Relaxed structures from a DFT study of these cases:
- bulk tetragonal (P4mm) BaTiO3; stress-free
- bulk cubic perovskite SrRuO3; stress-free
- a shorted capacitor of tetragonal (P4mm) BaTiO3 (001) between RuO2-ended SrRuO3(001) electrodes; 17 cation planes thick, ending in BaO, cubic perovskite SrRuO3 strained to fit the film, abrupt single-domain model

They can include metastable forms, forms that only their symmetry keeps from distorting, and reference structures, such as a clean host or a free molecule. Many lattices were held, and may come from another functional. Learned potentials proposed many of the starting structures, and made any amorphous part.

A periodic stack of film and electrode (8 Ba, 1 La, 36 O, 4 Ru, 3 Sr and 8 Ti atoms), relaxed in r2SCAN+rVV10 with its third lattice vector free:
60
Lattice="3.9652 0 0 0 3.9652 0 0 0 47.8723" pbc="T T T"
O 1.983 1.983 0.026
Ti 1.983 1.983 1.88
O 1.983 0 1.997
O 0 1.983 1.997
Ba 0 0 3.947
O 1.983 1.983 4.059
Ti 1.983 1.983 5.907
O 1.983 0 6.038
O 0 1.983 6.038
Ba 0 0 8
O 1.983 1.983 8.113
Ti 1.983 1.983 9.96
O 1.983 0 10.089
O 0 1.983 10.089
Ba 0 0 12.051
O 1.983 1.983 12.164
Ti 1.983 1.983 14.009
O 1.983 0 14.139
O 0 1.983 14.139
Ba 0 0 16.101
O 1.983 1.983 16.213
Ti 1.983 1.983 18.059
O 1.983 0 18.19
O 0 1.983 18.19
Ba 0 0 20.155
O 1.983 1.983 20.27
Ti 1.983 1.983 22.118
O 1.983 0 22.246
O 0 1.983 22.246
Ba 0 0 24.207
O 1.983 1.983 24.325
Ti 1.983 1.983 26.177
O 1.983 0 26.301
O 0 1.983 26.301
Ba 0 0 28.238
O 1.983 1.983 28.366
Ti 1.983 1.983 30.252
O 1.983 0 30.394
O 0 1.983 30.394
O 1.983 1.983 32.197
La 0 0 32.289
O 1.983 0 33.991
O 0 1.983 33.991
Ru 1.983 1.983 34.195
O 1.983 1.983 36.15
Sr 0 0 36.259
O 1.983 0 38.058
O 0 1.983 38.058
Ru 1.983 1.983 38.078
Sr 0 0 40.031
O 1.983 1.983 39.999
O 1.983 0 41.922
O 0 1.983 41.922
Ru 1.983 1.983 41.928
Sr 0 0 43.856
O 1.983 1.983 43.871
O 1.983 0 45.807
O 0 1.983 45.807
Ru 1.983 1.983 45.824
Ba 0 0 47.759

A periodic stack of film and electrode (8 Ba, 1 La, 36 O, 4 Ru, 3 Sr and 8 Ti atoms), relaxed in r2SCAN+rVV10 with its third lattice vector free:
60
Lattice="3.9652 0 0 0 3.9652 0 0 0 47.8552" pbc="T T T"
La 0 0 0.01
O 1.983 1.983 0.104
O 1.983 0 1.904
O 0 1.983 1.904
Ti 1.983 1.983 2.045
O 1.983 1.983 3.931
Ba 0 0 4.057
O 1.983 0 5.99
O 0 1.983 5.99
Ti 1.983 1.983 6.114
O 1.983 1.983 7.965
Ba 0 0 8.081
O 1.983 0 10.036
O 0 1.983 10.036
Ti 1.983 1.983 10.164
O 1.983 1.983 12.011
Ba 0 0 12.124
O 1.983 0 14.087
O 0 1.983 14.087
Ti 1.983 1.983 14.216
O 1.983 1.983 16.063
Ba 0 0 16.174
O 1.983 0 18.137
O 0 1.983 18.137
Ti 1.983 1.983 18.267
O 1.983 1.983 20.113
Ba 0 0 20.225
O 1.983 0 22.186
O 0 1.983 22.186
Ti 1.983 1.983 22.316
O 1.983 1.983 24.162
Ba 0 0 24.276
O 1.983 0 26.238
O 0 1.983 26.238
Ti 1.983 1.983 26.368
O 1.983 1.983 28.218
Ba 0 0 28.331
O 1.983 0 30.287
O 0 1.983 30.287
Ti 1.983 1.983 30.404
O 1.983 1.983 32.259
Ba 0 0 32.395
O 1.983 0 34.348
O 0 1.983 34.348
Ru 1.983 1.983 34.335
Sr 0 0 36.303
O 1.983 1.983 36.292
O 1.983 0 38.243
O 0 1.983 38.243
Ru 1.983 1.983 38.24
Sr 0 0 40.14
O 1.983 1.983 40.17
O 1.983 0 42.112
O 0 1.983 42.112
Ru 1.983 1.983 42.092
Sr 0 0 43.909
O 1.983 1.983 44.014
Ru 1.983 1.983 45.964
O 1.983 0 46.166
O 0 1.983 46.166

A periodic stack of film and electrode (9 Ba, 36 O, 4 Ru, 3 Sr and 8 Ti atoms), relaxed in r2SCAN+rVV10 with its third lattice vector free:
60
Lattice="3.9652 0 0 0 3.9652 0 0 0 47.803" pbc="T T T"
Ba 0 0 0.035
O 1.983 1.983 0.005
O 1.983 0 2.001
O 0 1.983 2.001
Ti 1.983 1.983 2.08
Ba 0 0 4.044
O 1.983 1.983 3.974
O 1.983 0 6.017
O 0 1.983 6.017
Ti 1.983 1.983 6.101
O 1.983 1.983 7.991
Ba 0 0 8.057
O 1.983 0 10.033
O 0 1.983 10.033
Ti 1.983 1.983 10.118
O 1.983 1.983 12.008
Ba 0 0 12.074
O 1.983 0 14.052
O 0 1.983 14.052
Ti 1.983 1.983 14.137
O 1.983 1.983 16.028
Ba 0 0 16.093
O 1.983 0 18.072
O 0 1.983 18.072
Ti 1.983 1.983 18.157
O 1.983 1.983 20.048
Ba 0 0 20.113
O 1.983 0 22.091
O 0 1.983 22.091
Ti 1.983 1.983 22.176
Ba 0 0 24.133
O 1.983 1.983 24.067
O 1.983 0 26.112
O 0 1.983 26.112
Ti 1.983 1.983 26.197
O 1.983 1.983 28.09
Ba 0 0 28.156
O 1.983 0 30.128
O 0 1.983 30.128
Ti 1.983 1.983 30.201
O 1.983 1.983 32.092
Ba 0 0 32.193
Ru 1.983 1.983 34.146
O 1.983 0 34.181
O 0 1.983 34.181
Sr 0 0 36.122
O 1.983 1.983 36.113
O 1.983 0 38.055
O 0 1.983 38.055
Ru 1.983 1.983 38.06
Sr 0 0 39.99
O 1.983 1.983 39.983
O 1.983 0 41.898
O 0 1.983 41.898
Ru 1.983 1.983 41.913
O 1.983 1.983 43.836
Sr 0 0 43.872
O 1.983 0 45.747
O 0 1.983 45.747
Ru 1.983 1.983 45.834
